Relaxed structures from a DFT study of O at the asymmetric 52.2° grain boundary (3 -4 0)/(2 -11 10) (Σ75) in CsCl-type NiAl

They can include metastable forms and reference structures, such as a clean host or a free molecule. Learned potentials proposed many of the starting structures, and made any amorphous part.

A form of the boundary (Al157Ni157O8), relaxed in r2SCAN:
322
Lattice="8.5913 0 0.0098 -2.8638 14.3188 -0.0078 0.351 -5.5064 31.2516" pbc="T T T"
Al 0 0 0
Al 5.729 0 0.012
Ni -1.432 12.334 0.276
Ni 1.405 12.329 0.302
Ni 4.31 12.322 0.284
Al -0.023 10.32 0.493
Al 2.852 10.319 0.512
Al 5.74 10.323 0.503
Ni -1.435 8.286 0.797
Ni 1.4 8.293 0.799
Ni 4.322 8.293 0.811
Al 2.859 6.296 1.133
Al -0.012 6.289 1.185
Al 5.764 6.285 1.19
Ni 1.419 4.3 1.459
Ni 4.329 4.305 1.475
Ni 7.17 4.295 1.525
Al 2.869 2.277 1.694
Al -0.017 2.274 1.774
Al 5.743 2.281 1.786
Ni 1.446 0.31 2.117
Ni 4.286 0.309 2.121
Ni 7.155 0.31 2.151
Al -0.017 12.624 2.314
Al 2.842 12.629 2.276
Al 5.748 12.641 2.295
Ni -1.428 10.588 2.493
Ni 1.384 10.584 2.479
Ni 4.307 10.615 2.479
Al 2.873 8.604 2.73
Al -0.03 8.557 2.758
Al 5.72 8.573 2.76
Ni 1.459 6.599 3.143
Ni 4.278 6.606 3.084
Ni 7.207 6.504 3.274
Al 2.877 4.572 3.395
Al 5.693 4.533 3.534
Al 0.083 4.559 3.489
Ni 1.475 2.535 3.704
Ni 4.203 2.571 3.69
Ni 7.181 2.613 3.876
Al -0.017 0.593 4.207
Al 2.875 0.601 4.218
Al 5.738 0.67 4.221
Ni 1.411 12.917 4.332
Ni 4.257 12.875 4.258
Al 2.805 10.901 4.429
Ni -1.396 12.954 4.387
Al -0.032 10.85 4.528
Al 5.755 10.941 4.466
Ni -1.509 8.828 4.641
Ni 1.441 8.867 4.585
Ni 4.285 8.915 4.684
Al 2.996 6.793 5.153
Al 5.819 6.809 5.224
Ni 7.261 4.801 5.375
Al 0.077 6.874 5.406
Al 0.039 2.816 5.85
Al 2.971 2.856 5.787
O 4.389 6.138 6.124
O 1.693 6.219 6.246
Ni 1.331 0.69 6.312
Ni 4.448 0.9 6.328
Ni 4.181 11.096 6.342
Al 5.564 13.125 6.35
Al 2.893 13.171 6.318
Al 3.006 -0.987 6.521
Ni -0.09 9.141 6.515
Al 2.661 9.152 6.546
Ni 1.388 11.188 6.452
Ni -1.333 11.421 6.504
Ni 7.152 1.003 6.579
O 1.548 3.547 6.603
Al 5.817 9.37 6.586
O 4.294 3.078 6.986
Al 6.119 3.389 7.054
Al 1.07 5.025 7.438
Ni -1.29 5.601 7.66
Al 4.912 6.333 7.818
Ni 2.508 7.083 8.095
Al 0.141 7.555 8.186
Ni 6.471 8.103 8.335
Ni 4.121 8.969 8.306
Ni 5.528 11.03 8.437
Ni 1.514 9.527 8.514
Al -0.771 10.225 8.482
Al 3.047 11.396 8.456
Al 1.214 -1.395 8.629
Ni 7.292 -0.815 8.598
Al 0.199 1.222 8.609
Ni 0.691 12.197 8.644
Al 4.976 -0.03 8.655
Ni 2.611 0.596 8.783
Al 4.02 2.634 8.822
Ni 6.448 1.917 9.06
Al -0.737 3.864 9.347
Ni 1.646 3.185 9.389
Ni 5.513 4.543 9.473
Al 3.09 5.22 9.592
Ni 0.73 5.772 9.685
Al 6.92 6.491 9.94
Ni 4.49 7.223 9.992
Al 2.104 7.936 10.172
Al 5.825 9.333 10.239
Ni -0.344 8.623 10.297
Ni 3.445 9.982 10.422
Al 1.088 10.666 10.529
Ni -1.307 11.353 10.545
Ni 5.42 -1.648 10.562
Al 4.915 11.999 10.551
Al 3.044 -0.983 10.719
Ni 0.651 -0.314 10.744
Al 6.879 0.298 10.839
Ni 4.508 1.009 10.847
Al 2.141 1.592 11.06
Ni -0.236 2.236 11.121
Al 5.969 2.929 11.265
Ni 3.605 3.579 11.298
Al 1.201 4.243 11.531
Ni -1.175 4.881 11.618
Al 5.001 5.591 11.717
Ni 2.618 6.251 11.837
Al 0.212 6.92 11.946
Ni 6.392 7.67 12.013
Al 3.992 8.31 12.152
Ni 1.563 8.989 12.277
Al -0.82 9.704 12.37
Ni 5.376 10.368 12.392
Al 3 11.039 12.504
Ni 0.605 11.728 12.62
Al 1.1 -1.94 12.677
Ni 7.312 -1.291 12.733
Al 4.948 -0.62 12.791
Ni 2.574 0.02 12.95
Al 0.193 0.675 13.013
Ni 6.414 1.332 13.104
Al 4.035 2.004 13.173
Ni 1.655 2.634 13.307
Al -0.731 3.302 13.414
Ni 5.474 3.983 13.503
Al 3.084 4.649 13.607
Ni 0.684 5.314 13.729
Al 6.889 6.004 13.804
Ni 4.511 6.671 13.913
Al 2.104 7.336 14.025
Ni -0.289 8.027 14.12
Al 5.904 8.704 14.198
Ni 3.508 9.371 14.299
Al 1.124 10.048 14.415
Ni -1.268 10.721 14.525
Al 4.944 11.383 14.563
Ni 5.418 -2.258 14.662
Al 3.043 -1.596 14.782
Ni 0.654 -0.941 14.876
Al 6.871 -0.268 14.937
Ni 4.489 0.398 15.026
Al 2.104 1.061 15.146
Ni -0.28 1.72 15.258
Al 5.926 2.395 15.323
Ni 3.542 3.062 15.413
Al 1.153 3.729 15.531
Ni -1.239 4.401 15.625
Al 4.961 5.073 15.719
Ni 2.573 5.741 15.836
Al 0.189 6.407 15.927
Ni 6.394 7.082 15.992
Al 4.01 7.741 16.104
Ni 1.625 8.404 16.223
Al -0.756 9.07 16.313
Ni 5.46 9.743 16.374
Al 3.071 10.399 16.467
Ni 0.696 11.061 16.587
Al 1.17 -2.58 16.686
Ni 7.382 -1.918 16.725
Al 4.99 -1.246 16.835
Ni 2.606 -0.569 16.95
Al 0.21 0.099 17.052
Ni 6.403 0.775 17.13
Al 4.01 1.467 17.225
Ni 1.603 2.132 17.336
Al -0.775 2.798 17.446
Ni 5.43 3.489 17.521
Al 3.03 4.154 17.643
Ni 0.64 4.819 17.746
Al 6.845 5.501 17.835
Ni 4.459 6.169 17.942
Al 2.079 6.799 18.076
Ni -0.3 7.471 18.145
Al 5.921 8.127 18.236
Ni 3.54 8.782 18.3
Al 1.166 9.423 18.458
Ni -1.198 10.093 18.516
Ni 5.509 -2.926 18.629
Al 5.015 10.742 18.573
Al 3.114 -2.236 18.745
Ni 0.738 -1.565 18.857
Al 6.934 -0.901 18.88
Ni 4.551 -0.186 18.973
Al 2.122 0.493 19.098
Ni -0.278 1.133 19.237
Al 5.902 1.883 19.303
Ni 3.496 2.552 19.412
Al 1.113 3.212 19.533
Ni 7.29 3.922 19.632
Al 4.913 4.56 19.718
Ni 2.51 5.224 19.951
Al 0.146 5.874 19.984
Ni 6.35 6.566 20.128
Al 3.973 7.211 20.189
Ni 1.606 7.794 20.402
Al -0.765 8.505 20.41
Ni 5.464 9.116 20.506
Al 3.07 9.785 20.53
Al 1.199 -3.196 20.699
Ni 7.422 -2.551 20.705
Al 5.026 -1.863 20.721
Ni 0.694 10.45 20.687
Ni 2.669 -1.179 20.828
Al 0.289 -0.531 21.01
Ni 6.458 0.179 20.953
Al 4.01 0.866 21.078
Ni 1.624 1.58 21.258
Al -0.806 2.311 21.309
Ni 5.384 3.03 21.565
Al 3.025 3.583 21.657
Ni 0.601 4.259 21.776
Al 6.851 4.938 21.902
Ni 4.468 5.618 21.86
Ni -0.333 6.885 22.189
Al 2.094 6.169 22.428
Ni 3.503 8.207 22.466
Ni 5.423 -3.395 22.605
Al 5.915 7.58 22.641
Al 1.138 8.833 22.595
Al 4.9 10.197 22.62
Ni 4.6 -0.725 22.736
Ni -1.178 9.618 22.651
Al 3.067 -2.593 22.793
Ni 0.587 -2.227 22.813
Al 6.885 -1.422 22.767
Ni 1.993 -0.166 22.944
Ni -0.357 0.7 22.915
Al 5.973 1.248 23.064
Ni 3.607 1.719 23.154
Al 1.202 2.469 23.431
Ni -1.187 3.202 23.579
Al 5.044 3.778 23.811
Al -0.005 5.413 24.196
O 1.82 5.725 24.263
O 4.566 5.255 24.647
Ni 7.447 -2.619 24.746
Al 0.297 -0.567 24.663
Al 3.453 -0.349 24.703
Ni 6.204 -0.339 24.734
Ni -1.038 7.8 24.671
Al 3.109 9.79 24.728
Ni 4.726 -2.386 24.797
Al 3.221 -4.369 24.932
Al 0.55 -4.323 24.9
Ni 1.933 -2.293 24.908
Ni 1.666 7.902 24.921
Ni 4.783 8.112 24.937
O 4.421 2.583 25.003
O 1.726 2.664 25.126
Al 6.076 5.986 25.4
Al 3.143 5.947 25.463
Al 6.037 1.929 25.844
Ni -1.147 4.001 25.874
Al 0.295 1.993 26.026
Al 3.118 2.01 26.097
Ni 1.829 -0.113 26.566
Ni 7.623 -0.026 26.609
Al 6.146 -2.047 26.722
Ni 4.673 -0.064 26.664
Al 0.359 -2.139 26.784
Al 3.309 -2.099 26.821
Ni 7.51 -4.151 26.862
Ni 4.703 -4.114 26.917
Ni 1.858 -4.073 26.991
Al 0.376 8.132 27.028
Al 3.24 8.201 27.031
Al 6.131 8.209 27.043
Ni -1.067 6.189 27.374
Ni 4.639 6.267 27.545
Ni 1.911 6.231 27.56
Al 0.421 4.27 27.715
Al 6.031 4.243 27.761
Al 3.237 4.23 27.854
Ni -1.093 2.299 27.975
Ni 4.655 2.204 28.107
Ni 1.836 2.197 28.165
Al 0.394 0.23 28.489
Al 3.241 0.199 28.52
Al 6.145 0.245 28.491
Ni 1.807 -1.812 28.77
Ni 4.73 -1.781 28.77
Ni 7.543 -1.785 28.757
Al 6.131 -3.822 28.936
Al 0.367 -3.838 28.955
Al 3.272 -3.826 28.974
Ni -1.041 8.493 29.098
Ni 1.828 8.494 29.128
Ni 4.668 8.492 29.132
Al 0.372 6.522 29.464
Al 6.132 6.528 29.475
Al 3.246 6.525 29.555
Ni -1.056 4.507 29.724
Ni 1.785 4.498 29.774
Ni 4.695 4.503 29.79
Al 0.35 2.517 30.059
Al 3.255 2.507 30.116
Al 6.126 2.514 30.065
Ni 1.792 0.509 30.438
Ni 4.715 0.509 30.45
Ni 7.55 0.517 30.452
Al 0.374 -1.52 30.746
Al 3.262 -1.517 30.737
Al 6.137 -1.517 30.757
Ni 4.709 -3.527 30.947
Ni 1.804 -3.52 30.966
Ni 7.546 -3.531 30.973
Al 0.385 8.803 31.237

A form of the boundary (Al157Ni157O8), relaxed in r2SCAN:
322
Lattice="8.5913 0 0.0053 -2.8638 14.3188 -0.0022 2.2888 -3.1473 31.2867" pbc="T T T"
Al 0 0 0
Al 5.725 0.001 0.007
Ni -1.435 12.305 0.144
Ni 1.435 12.308 0.136
Ni 4.284 12.306 0.155
Al -0.006 10.316 0.42
Al 2.847 10.316 0.423
Al 5.732 10.313 0.413
Ni -1.437 8.295 0.791
Ni 1.421 8.278 0.795
Ni 4.305 8.281 0.769
Al -0.016 6.285 1.182
Al 2.877 6.297 1.177
Al 5.743 6.283 1.166
Ni 1.452 4.332 1.523
Ni 4.324 4.318 1.588
Ni 7.131 4.283 1.618
Al 0.037 2.317 1.887
Al 2.855 2.327 1.918
Al 5.705 2.31 1.885
Ni 1.444 0.324 2.109
Ni 4.262 0.333 2.114
Ni 7.178 0.34 2.099
Al -0.012 12.624 2.178
Al 2.871 12.648 2.214
Al 5.714 12.631 2.203
Ni -1.46 10.611 2.394
Ni 1.43 10.624 2.397
Ni 4.299 10.619 2.388
Al 0.003 8.615 2.704
Al 2.842 8.629 2.683
Al 5.726 8.575 2.716
Ni 1.421 6.592 3.149
Ni 4.322 6.6 3.105
Ni 7.162 6.578 3.125
Al 0.038 4.56 3.524
Al 2.87 4.599 3.536
Al 5.729 4.703 3.738
Ni 7.14 2.583 3.866
Ni 4.314 2.643 4.024
Al 5.699 0.594 4.136
Al 2.848 0.64 4.224
Al 8.633 0.65 4.174
Ni 1.513 2.695 4.194
Ni -1.458 12.893 4.213
Ni 1.373 12.914 4.206
Ni 4.364 12.976 4.298
Al -0.041 10.903 4.355
Al 5.697 10.869 4.424
Al 2.891 10.952 4.379
Ni 4.255 8.899 4.525
Ni -1.427 8.892 4.563
Ni 1.417 8.86 4.669
Al -0.096 6.896 5.03
Al 2.955 6.994 4.959
Ni 5.838 6.863 5.233
Al 5.807 2.87 6.017
Al -0.039 2.701 6.051
Ni 7.04 0.731 6.161
Al 3.08 2.943 6.226
Al 2.753 13.059 6.239
Ni 4.342 0.824 6.313
O 2.83 5.834 6.332
Ni -1.492 11.143 6.343
Ni 1.333 11.1 6.273
Al -0.003 13.129 6.256
Ni 5.602 9.056 6.428
Ni 4.434 11.38 6.425
Al 5.871 13.34 6.416
Al -0.175 9.152 6.478
Al 2.964 9.349 6.492
Ni 1.637 1.1 6.622
O 0.233 6.009 6.57
O 7.258 3.789 6.682
Al 4.54 5.775 6.852
O 4.57 3.939 7.018
Al 7.255 5.491 7.237
Al 1.672 6.432 7.575
Ni 5.929 7.294 7.909
Ni 3.622 8.018 8.207
Ni 1.274 8.827 8.21
Ni 2.662 10.934 8.339
Ni -1.399 9.419 8.36
Al 4.928 10.077 8.369
Al 0.147 11.264 8.357
Ni 1.53 13.356 8.43
Ni 8.324 0.544 8.546
Al 5.888 1.052 8.456
Ni 6.368 12.059 8.511
Al 4.081 12.807 8.511
Al 2.037 -0.245 8.641
Ni 3.494 1.684 8.785
Al 1.211 2.489 8.838
Al 4.899 3.725 8.984
Ni 7.345 3.079 9.131
Ni 2.576 4.462 9.444
Al 0.263 5.01 9.576
Ni 6.521 5.564 9.568
Al 4.173 6.337 9.677
Al -0.682 7.657 9.698
Ni 1.752 6.998 9.835
Ni 5.47 8.416 10.07
Al 2.976 9.184 10.115
Ni 0.557 9.807 10.272
Al 6.802 10.509 10.378
Ni 4.402 11.22 10.406
Al 2.023 11.851 10.428
Ni -0.339 12.504 10.466
Ni 6.347 -0.437 10.572
Al 5.875 13.204 10.57
Al 3.99 0.159 10.666
Ni 1.614 0.841 10.797
Ni 5.464 2.116 10.813
Al 7.84 1.478 10.852
Al 3.1 2.762 11.056
Ni 0.733 3.395 11.274
Al 6.933 4.069 11.359
Ni 4.565 4.71 11.385
Al 2.167 5.435 11.605
Ni -0.232 6.145 11.654
Al 5.971 6.752 11.748
Ni 3.57 7.481 11.828
Al 1.153 8.152 11.954
Ni 7.339 8.779 12.025
Al 4.932 9.522 12.159
Ni 2.522 10.226 12.252
Al 0.134 10.877 12.349
Ni 6.313 11.586 12.445
Al 3.952 12.246 12.513
Ni 1.57 12.893 12.588
Al 2.075 -0.781 12.667
Ni 8.296 -0.1 12.762
Al 5.919 0.553 12.803
Ni 3.552 1.179 12.934
Al 1.188 1.837 13.068
Ni 7.416 2.496 13.144
Al 5.01 3.15 13.208
Ni 2.647 3.811 13.34
Al 0.237 4.509 13.456
Ni 6.425 5.153 13.55
Al 4.044 5.841 13.635
Ni 1.649 6.537 13.742
Al 7.835 7.19 13.843
Ni 5.438 7.869 13.923
Al 3.05 8.558 14.032
Ni 0.652 9.225 14.12
Al 6.853 9.888 14.198
Ni 4.468 10.577 14.326
Al 2.08 11.239 14.416
Ni -0.311 11.902 14.505
Al 5.902 12.581 14.601
Ni 6.384 -1.078 14.688
Al 4.012 -0.426 14.776
Ni 1.63 0.233 14.901
Al 7.844 0.903 14.975
Ni 5.465 1.558 15.04
Al 3.085 2.229 15.163
Ni 0.697 2.893 15.273
Al 6.898 3.563 15.352
Ni 4.508 4.23 15.45
Al 2.12 4.913 15.544
Ni -0.278 5.585 15.643
Al 5.915 6.258 15.742
Ni 3.528 6.941 15.835
Al 1.138 7.607 15.933
Ni 7.338 8.278 16.012
Al 4.95 8.942 16.123
Ni 2.571 9.612 16.246
Al 0.191 10.268 16.31
Ni 6.406 10.938 16.384
Al 4.023 11.596 16.509
Ni 1.652 12.248 16.597
Al 2.134 -1.41 16.684
Ni 8.346 -0.731 16.78
Al 5.956 -0.068 16.869
Ni 3.568 0.594 16.959
Al 1.183 1.283 17.088
Ni 7.383 1.945 17.165
Al 4.986 2.613 17.254
Ni 2.598 3.301 17.362
Al 0.201 3.98 17.443
Ni 6.386 4.634 17.543
Al 3.991 5.33 17.65
Ni 1.611 6.017 17.735
Al 7.798 6.661 17.829
Ni 5.389 7.36 17.946
Al 3.025 8.021 18.077
Ni 0.62 8.675 18.141
Al 6.848 9.334 18.217
Ni 4.484 9.992 18.351
Al 2.116 10.617 18.483
Ni -0.261 11.27 18.523
Al 5.96 11.951 18.618
Ni 6.465 -1.723 18.698
Al 4.083 -1.075 18.772
Ni 1.722 -0.415 18.84
Al 7.902 0.294 18.936
Ni 5.514 0.945 19.033
Al 3.104 1.649 19.126
Ni 0.696 2.392 19.26
Al 6.882 3.019 19.331
Ni 4.465 3.689 19.457
Al 2.065 4.419 19.538
Ni 8.267 5.025 19.631
Al 5.868 5.735 19.68
Ni 3.47 6.461 19.9
Al 1.103 7.102 19.926
Ni 7.302 7.776 20.011
Al 4.936 8.408 20.23
Al 0.195 9.693 20.434
Ni 2.572 9.055 20.473
Ni 6.421 10.33 20.488
Al 4.046 11.012 20.619
Al 2.16 -2.034 20.715
Ni 1.689 11.608 20.713
Ni 8.374 -1.333 20.819
Al 6.013 -0.68 20.857
Ni 3.634 -0.05 20.879
Al 1.234 0.662 20.908
Ni 7.478 1.364 21.013
Al 5.059 1.987 21.17
Ni 2.566 2.755 21.215
Ni 6.284 4.173 21.45
Al 8.718 3.514 21.587
Al 3.862 4.834 21.608
Ni 1.514 5.607 21.717
Al 7.773 6.16 21.709
Ni 5.459 6.708 21.841
Ni 0.691 8.092 22.154
Al 3.137 7.445 22.301
Al 6.824 8.682 22.447
Ni 4.542 9.486 22.5
Al 5.998 11.416 22.645
Ni -0.288 10.626 22.739
Al 3.954 -1.636 22.774
Ni 1.668 -0.888 22.774
Al 2.148 10.119 22.829
Ni 6.505 -2.186 22.855
Al 7.889 -0.093 22.928
Ni 5.374 0.236 22.946
Al 3.108 1.093 22.917
Ni 9.434 1.751 22.925
Ni 6.761 2.344 23.075
Ni 4.413 3.152 23.078
Ni 2.107 3.877 23.377
Al 6.364 4.738 23.71
Al 0.78 5.68 24.048
O 3.465 7.231 24.267
Al 3.495 5.395 24.434
O 0.778 7.382 24.603
O 7.802 5.162 24.715
Ni 6.398 10.071 24.663
Al 5.071 1.822 24.793
Al 8.211 2.018 24.808
Al 2.165 -2.17 24.869
Ni 3.601 -0.209 24.861
Ni 9.527 0.027 24.942
Ni 2.433 2.114 24.857
Al 8.038 -1.959 25.029
Al 5.282 -1.889 25.047
Ni 6.703 0.07 25.012
O 5.205 5.337 24.953
Ni 3.693 10.347 24.972
Al 4.955 8.227 25.059
Ni 0.995 10.44 25.124
Al 8.075 8.47 25.234
Al 2.229 8.301 25.269
Ni 2.197 4.308 26.052
Al 5.081 4.177 26.326
Al 8.132 4.274 26.255
Ni 6.618 2.311 26.616
Ni 9.463 2.278 26.722
Ni 3.78 2.272 26.76
Al 5.144 0.218 26.906
Al 2.338 0.302 26.862
Al 8.077 0.267 26.93
Ni 3.671 -1.806 26.987
Ni 6.662 -1.743 27.079
Ni 9.493 -1.723 27.072
Ni 6.523 8.476 27.091
Al -0.597 10.521 27.111
Al 5.187 10.53 27.061
Al 2.336 10.577 27.149
Ni 3.722 8.527 27.262
Ni 0.896 8.588 27.419
Al 2.306 6.468 27.547
Al 5.166 6.572 27.749
Al 7.997 6.611 27.762
Ni 6.614 4.578 28.136
Ni 0.874 4.593 28.16
Ni 3.714 4.57 28.18
Al 5.193 2.542 28.602
Al 2.309 2.596 28.569
Al 8.032 2.556 28.582
Ni 6.606 0.546 28.888
Ni 3.736 0.551 28.897
Ni 9.496 0.56 28.891
Al 2.321 -1.46 29.083
Al 5.164 -1.478 29.071
Al 8.047 -1.454 29.107
Ni 0.858 10.831 29.186
Ni 3.773 10.838 29.171
Ni 6.592 10.847 29.176
Al 5.18 8.844 29.367
Al 2.331 8.861 29.4
Al 7.999 8.854 29.398
Ni 0.905 6.887 29.667
Ni 3.711 6.852 29.697
Ni 6.584 6.839 29.762
Al 2.293 4.888 30.12
Al 5.159 4.873 30.108
Al 8.051 4.885 30.103
Ni 3.73 2.89 30.516
Ni 6.614 2.892 30.49
Ni 9.473 2.875 30.495
Al 2.304 0.857 30.872
Al 5.189 0.855 30.862
Al 8.041 0.854 30.865
Ni 3.751 -1.135 31.13
Ni 6.6 -1.137 31.149
Ni 9.47 -1.135 31.142
Al 2.31 11.169 31.279
